Relaxed crystal structures

SOCl2 (P-1), relaxed in r2SCAN+rVV10:
{"group": "P-1", "cell": {"a": 6.464, "b": 3.955, "c": 8.996, "alpha": 84.07, "beta": 107.84, "gamma": 62.1}, "sites": [["S", "2i", 0.8985, 0.8676, 0.1547], ["O", "2i", 0.7768, 0.2529, 0.0381], ["Cl", "2i", 0.6473, 0.9016, 0.2612], ["Cl", "2i", 0.1817, 0.8355, 0.3606]]}

SOCl2 (P-1), relaxed in rev-vdW-DF2:
{"group": "P-1", "cell": {"a": 6.344, "b": 3.951, "c": 9.323, "alpha": 82.23, "beta": 107.63, "gamma": 64.6}, "sites": [["S", "2i", 0.9019, 0.8845, 0.1626], ["O", "2i", 0.7902, 0.2653, 0.0461], ["Cl", "2i", 0.6336, 0.9151, 0.2577], ["Cl", "2i", 0.1794, 0.8622, 0.3685]]}

(SCl3)(ICl4) (Cm), relaxed in r2SCAN+rVV10:
{"group": "Cm", "cell": {"a": 11.05, "b": 8.782, "c": 6.881, "beta": 122.88}, "sites": [["S", "2a", 0, 0, 0], ["Cl", "2a", 0.2213, 0, 0.2182], ["Cl", "4b", 0.9529, 0.1755, 0.1353], ["I", "2a", 0.5339, 0, 0.7231], ["Cl", "2a", 0.7142, 0, 0.5985], ["Cl", "2a", 0.3468, 0, 0.8114], ["Cl", "4b", 0.5322, 0.2872, 0.7045]]}

(SCl3)(BCl4) (R3m), relaxed in r2SCAN+rVV10:
{"group": "R3m", "cell": {"a": 7.103, "c": 16.734}, "sites": [["B", "3a", 0, 0, 0], ["S", "3a", 0, 0, 0.4091], ["Cl", "3a", 0, 0, 0.109], ["Cl", "9b", 0.1421, 0.8579, 0.9594], ["Cl", "9b", 0.1442, 0.8558, 0.4646]]}

SCl2 (P21), relaxed in r2SCAN+rVV10:
{"group": "P2_1", "cell": {"a": 8.196, "b": 3.84, "c": 5.052, "beta": 102.71}, "sites": [["S", "2a", 0.157, 0, 0.0754], ["Cl", "2a", 0.3842, 0.7804, 0.2231], ["Cl", "2a", 0.1781, 0.1706, 0.7036]]}
